Relaxed structures: P-3m1 MgCl2(0001) on R-3m KBiS2(10-14)

12 cells of MgCl2(0001) on 4 of KBiS2(10-14), with [5-1-40] along [3-2-1-1]; the film is strained by +4.8% and +1.1% in the plane and −1.8% along its normal. The learned potential PET-MAD placed the film on the substrate, for up to three pairs of terminations. DFT then relaxed up to 6 Å on each side of the interface, with the rest of the substrate held and the rest of the film rigid, and the same atoms of each slab alone.

The interface (28 Bi, 96 Cl, 28 K, 48 Mg and 56 S atoms), relaxed in r2SCAN+rVV10:
256
Lattice="4.1079 8.7516 0 -12.3236 8.7516 0 0 0 56" pbc="T T F"
K -8.212 5.927 7.31
K -4.104 5.927 7.31
K 0.004 5.927 7.31
K -8.212 14.679 7.31
S -10.271 8.368 7.413
S -6.163 8.368 7.413
S -2.055 8.368 7.413
S 2.053 8.368 7.413
Bi -0.003 1.424 7.605
Bi -8.219 10.175 7.605
Bi -4.111 10.175 7.605
Bi -0.003 10.175 7.605
S -2.053 3.549 7.66
S -10.269 12.301 7.66
S -6.161 12.301 7.66
S -2.053 12.301 7.66
S 0.002 1.493 10.212
S -8.214 10.245 10.212
S -4.106 10.245 10.212
S 0.002 10.245 10.212
Bi -2.052 3.572 10.334
Bi -10.268 12.323 10.334
Bi -6.16 12.323 10.334
Bi -2.052 12.323 10.334
K -10.266 7.834 10.466
K -6.158 7.834 10.466
K -2.05 7.834 10.466
K 2.058 7.834 10.466
S -4.106 5.46 10.555
S 0.001 5.46 10.555
S -8.214 14.211 10.555
S -4.106 14.211 10.555
S -2.054 3.449 13.313
S -10.27 12.2 13.313
S -6.162 12.2 13.313
S -2.054 12.2 13.313
K 0 1.039 13.456
Bi -4.108 5.415 13.456
Bi 0 5.415 13.456
K -8.216 9.791 13.456
K -4.108 9.791 13.456
K 0 9.791 13.456
Bi -8.216 14.166 13.456
Bi -4.108 14.166 13.456
S -10.27 7.381 13.6
S -6.162 7.381 13.6
S -2.054 7.381 13.6
S 2.054 7.381 13.6
S -4.108 5.377 16.303
S 0 5.377 16.303
S -8.216 14.129 16.303
S -4.108 14.129 16.303
K -2.054 2.967 16.446
Bi -10.27 7.343 16.446
Bi -6.162 7.343 16.446
Bi -2.054 7.343 16.446
Bi 2.054 7.343 16.446
K -10.27 11.719 16.446
K -6.162 11.719 16.446
K -2.054 11.719 16.446
S 0 0.557 16.589
S -8.216 9.309 16.589
S -4.108 9.309 16.589
S 0 9.309 16.589
S -10.27 7.305 19.293
S -6.162 7.305 19.293
S -2.054 7.305 19.293
S 2.054 7.305 19.293
Bi 0 0.519 19.436
K -4.108 4.895 19.436
K 0 4.895 19.436
Bi -8.216 9.271 19.436
Bi -4.108 9.271 19.436
Bi 0 9.271 19.436
K -8.216 13.647 19.436
K -4.108 13.647 19.436
S -2.054 2.486 19.579
S -10.27 11.237 19.579
S -6.162 11.237 19.579
S -2.054 11.237 19.579
S -0.002 0.45 22.341
S -8.213 9.204 22.346
S -4.105 9.21 22.35
S -0.006 9.205 22.324
K -6.158 6.827 22.407
K -2.059 6.824 22.419
K 2.053 6.816 22.404
K -6.162 15.576 22.431
Bi -2.053 2.343 22.534
Bi -10.271 11.082 22.542
Bi -2.054 11.095 22.536
S -4.102 4.417 22.641
S -0.008 4.409 22.632
Bi -6.162 11.088 22.552
S -8.216 13.163 22.679
S -4.109 13.171 22.673
S -2.065 2.375 25.221
Bi -4.111 4.484 25.249
Bi -0.011 4.483 25.243
S -10.272 11.103 25.211
S -6.154 11.129 25.234
S -2.038 11.134 25.22
Bi -8.227 13.224 25.281
Bi -4.106 13.243 25.276
S -6.148 6.321 25.424
S 2.035 6.295 25.428
S -2.036 6.298 25.458
K 0.004 8.747 25.505
S -6.17 15.039 25.467
K -8.211 8.748 25.616
K 4.097 8.746 25.593
K -4.097 8.76 25.63
Cl -0.708 1.173 28.8
Cl -3.838 3.38 28.769
Cl -0.371 4.826 28.792
Cl -6.942 5.549 28.849
Cl -3.524 7.05 28.796
Cl -0.057 8.486 28.778
Cl -6.581 9.205 28.808
Cl -3.169 10.658 28.798
Cl -9.613 11.411 28.848
Cl -6.221 12.861 28.834
Cl -9.973 7.795 28.857
Cl -9.242 15.055 28.863
Mg 0.532 2.902 30.146
Mg -2.57 5.086 30.085
Mg 0.882 6.534 30.117
Mg -2.254 8.727 30.146
Mg 1.2 10.197 30.11
Mg -5.314 10.92 30.15
Mg -1.899 12.371 30.138
Mg -5.666 7.255 30.154
Mg -8.734 9.471 30.208
Mg -8.368 13.111 30.19
Mg -4.964 14.558 30.171
Mg -8.031 16.753 30.207
Cl -1.662 3.144 31.438
Cl -1.312 6.782 31.432
Cl -0.971 10.426 31.448
Cl 1.765 4.61 31.494
Cl -4.72 5.312 31.46
Cl -7.81 7.516 31.509
Cl 2.089 8.265 31.47
Cl -4.41 8.969 31.482
Cl -10.91 9.727 31.521
Cl -7.459 11.158 31.515
Cl -4.05 12.596 31.5
Cl -7.104 14.812 31.529
Cl -0.696 1.218 34.551
Cl -3.776 3.406 34.551
Cl -0.353 4.865 34.551
Cl -6.857 5.594 34.551
Cl -3.434 7.053 34.551
Cl -9.938 7.782 34.551
Cl -0.011 8.511 34.551
Cl -6.515 9.24 34.551
Cl -3.092 10.699 34.551
Cl -9.596 11.428 34.551
Cl -6.173 12.887 34.551
Cl -9.254 15.075 34.551
Mg 0.559 2.921 35.878
Mg -2.522 5.109 35.878
Mg 0.901 6.568 35.878
Mg -5.603 7.297 35.878
Mg -2.18 8.756 35.878
Mg -8.684 9.485 35.878
Mg 1.243 10.214 35.878
Mg -5.261 10.944 35.878
Mg -1.838 12.402 35.878
Mg -8.342 13.132 35.878
Mg -4.919 14.59 35.878
Mg -8 16.778 35.878
Cl -1.612 3.165 37.206
Cl 1.811 4.624 37.206
Cl -4.693 5.353 37.206
Cl -1.27 6.812 37.206
Cl -7.774 7.541 37.206
Cl 2.153 8.27 37.206
Cl -4.351 9 37.206
Cl -10.855 9.729 37.206
Cl -0.928 10.458 37.206
Cl -7.432 11.188 37.206
Cl -4.008 12.646 37.206
Cl -7.089 14.834 37.206
Cl -0.696 1.218 40.294
Cl -3.776 3.406 40.294
Cl -0.353 4.865 40.294
Cl -6.857 5.594 40.294
Cl -3.434 7.053 40.294
Cl -9.938 7.782 40.294
Cl -0.011 8.511 40.294
Cl -6.515 9.24 40.294
Cl -3.092 10.699 40.294
Cl -9.596 11.428 40.294
Cl -6.173 12.887 40.294
Cl -9.254 15.075 40.294
Mg 0.559 2.921 41.62
Mg -2.522 5.109 41.62
Mg 0.901 6.568 41.62
Mg -5.603 7.297 41.62
Mg -2.18 8.756 41.62
Mg -8.684 9.485 41.62
Mg 1.243 10.214 41.62
Mg -5.261 10.944 41.62
Mg -1.838 12.402 41.62
Mg -8.342 13.132 41.62
Mg -4.919 14.59 41.62
Mg -8 16.778 41.62
Cl -1.612 3.165 42.949
Cl 1.811 4.624 42.949
Cl -4.693 5.353 42.949
Cl -1.27 6.812 42.949
Cl -7.774 7.541 42.949
Cl 2.153 8.27 42.949
Cl -4.351 9 42.949
Cl -10.855 9.729 42.949
Cl -0.928 10.458 42.949
Cl -7.432 11.188 42.949
Cl -4.008 12.646 42.949
Cl -7.089 14.834 42.949
Cl -0.67 1.23 46.027
Cl -3.751 3.418 46.027
Cl -0.327 4.877 46.027
Cl -6.831 5.606 46.027
Cl -3.408 7.065 46.027
Cl -9.912 7.794 46.027
Cl 0.015 8.523 46.027
Cl -6.489 9.253 46.027
Cl -3.066 10.711 46.027
Cl -9.57 11.441 46.027
Cl -6.147 12.899 46.027
Cl -9.228 15.087 46.027
Mg 0.584 2.935 47.354
Mg -2.497 5.122 47.354
Mg 0.926 6.581 47.354
Mg -5.578 7.31 47.354
Mg -2.155 8.769 47.354
Mg -8.659 9.498 47.354
Mg 1.269 10.228 47.354
Mg -5.236 10.957 47.354
Mg -1.812 12.415 47.354
Mg -8.316 13.145 47.354
Mg -4.893 14.603 47.354
Mg -7.974 16.791 47.354
Cl -1.584 3.179 48.692
Cl 1.839 4.638 48.692
Cl -4.665 5.367 48.692
Cl -1.242 6.826 48.692
Cl -7.746 7.555 48.692
Cl 2.182 8.285 48.692
Cl -4.322 9.014 48.692
Cl -10.826 9.743 48.692
Cl -0.899 10.473 48.692
Cl -7.403 11.202 48.692
Cl -3.98 12.661 48.692
Cl -7.061 14.848 48.692

The strained slab of P-3m1 MgCl2(0001) alone (96 Cl and 48 Mg atoms), relaxed in r2SCAN+rVV10:
144
Lattice="4.1079 8.7516 0 -12.3236 8.7516 0 0 0 33.6" pbc="T T F"
Cl -0.741 1.187 6.865
Cl -3.823 3.374 6.865
Cl -0.399 4.834 6.865
Cl -6.903 5.562 6.865
Cl -3.479 7.023 6.865
Cl -9.983 7.751 6.864
Cl -0.057 8.48 6.864
Cl -6.562 9.21 6.864
Cl -3.139 10.668 6.863
Cl -9.643 11.397 6.863
Cl -6.219 12.856 6.864
Cl -9.3 15.044 6.865
Mg 0.51 2.892 8.2
Mg -2.57 5.081 8.2
Mg 0.853 6.54 8.2
Mg -5.65 7.268 8.2
Mg -2.227 8.728 8.2
Mg -8.732 9.457 8.2
Mg 1.196 10.185 8.199
Mg -5.308 10.915 8.199
Mg -1.886 12.372 8.201
Mg -8.39 13.101 8.2
Mg -4.966 14.56 8.199
Mg -8.046 16.749 8.2
Cl -1.655 3.136 9.527
Cl 1.768 4.595 9.526
Cl -4.736 5.323 9.528
Cl -1.313 6.783 9.527
Cl -7.817 7.512 9.525
Cl 2.113 8.241 9.526
Cl -4.392 8.97 9.527
Cl -10.898 9.7 9.529
Cl -0.967 10.43 9.528
Cl -7.474 11.158 9.529
Cl -4.051 12.617 9.527
Cl -7.131 14.804 9.526
Cl -0.692 1.212 12.596
Cl -3.773 3.4 12.596
Cl -0.35 4.859 12.596
Cl -6.854 5.588 12.596
Cl -3.43 7.046 12.596
Cl -9.935 7.776 12.596
Cl -0.007 8.505 12.596
Cl -6.511 9.234 12.596
Cl -3.088 10.693 12.596
Cl -9.592 11.422 12.596
Cl -6.169 12.881 12.596
Cl -9.25 15.069 12.596
Mg 0.562 2.915 13.923
Mg -2.519 5.103 13.923
Mg 0.904 6.562 13.923
Mg -5.6 7.291 13.923
Mg -2.176 8.75 13.923
Mg -8.681 9.479 13.923
Mg 1.247 10.208 13.923
Mg -5.257 10.938 13.923
Mg -1.834 12.396 13.923
Mg -8.338 13.126 13.923
Mg -4.915 14.584 13.923
Mg -7.996 16.772 13.923
Cl -1.609 3.159 15.251
Cl 1.815 4.618 15.251
Cl -4.689 5.347 15.251
Cl -1.266 6.806 15.251
Cl -7.77 7.535 15.251
Cl 2.157 8.264 15.251
Cl -4.347 8.994 15.251
Cl -10.851 9.723 15.251
Cl -0.924 10.452 15.251
Cl -7.428 11.181 15.251
Cl -4.005 12.64 15.251
Cl -7.086 14.828 15.251
Cl -0.692 1.212 18.338
Cl -3.773 3.4 18.338
Cl -0.35 4.859 18.338
Cl -6.854 5.588 18.338
Cl -3.43 7.046 18.338
Cl -9.935 7.776 18.338
Cl -0.007 8.505 18.338
Cl -6.511 9.234 18.338
Cl -3.088 10.693 18.338
Cl -9.592 11.422 18.338
Cl -6.169 12.881 18.338
Cl -9.25 15.069 18.338
Mg 0.562 2.915 19.665
Mg -2.519 5.103 19.665
Mg 0.904 6.562 19.665
Mg -5.6 7.291 19.665
Mg -2.176 8.75 19.665
Mg -8.681 9.479 19.665
Mg 1.247 10.208 19.665
Mg -5.257 10.938 19.665
Mg -1.834 12.396 19.665
Mg -8.338 13.126 19.665
Mg -4.915 14.584 19.665
Mg -7.996 16.772 19.665
Cl -1.609 3.159 20.993
Cl 1.815 4.618 20.993
Cl -4.689 5.347 20.993
Cl -1.266 6.806 20.993
Cl -7.77 7.535 20.993
Cl 2.157 8.264 20.993
Cl -4.347 8.994 20.993
Cl -10.851 9.723 20.993
Cl -0.924 10.452 20.993
Cl -7.428 11.181 20.993
Cl -4.005 12.64 20.993
Cl -7.086 14.828 20.993
Cl -0.666 1.224 24.072
Cl -3.747 3.412 24.072
Cl -0.324 4.871 24.072
Cl -6.828 5.6 24.072
Cl -3.405 7.059 24.072
Cl -9.909 7.788 24.072
Cl 0.019 8.517 24.072
Cl -6.485 9.247 24.072
Cl -3.062 10.705 24.072
Cl -9.566 11.434 24.072
Cl -6.143 12.893 24.072
Cl -9.224 15.081 24.072
Mg 0.588 2.929 25.398
Mg -2.493 5.116 25.398
Mg 0.93 6.575 25.398
Mg -5.574 7.304 25.398
Mg -2.151 8.763 25.398
Mg -8.655 9.492 25.398
Mg 1.272 10.222 25.398
Mg -5.232 10.951 25.398
Mg -1.809 12.409 25.398
Mg -8.313 13.139 25.398
Mg -4.89 14.597 25.398
Mg -7.971 16.785 25.398
Cl -1.58 3.173 26.737
Cl 1.843 4.632 26.737
Cl -4.661 5.361 26.737
Cl -1.238 6.82 26.737
Cl -7.742 7.549 26.737
Cl 2.185 8.279 26.737
Cl -4.319 9.008 26.737
Cl -10.823 9.737 26.737
Cl -0.895 10.466 26.737
Cl -7.4 11.196 26.737
Cl -3.976 12.654 26.737
Cl -7.057 14.842 26.737
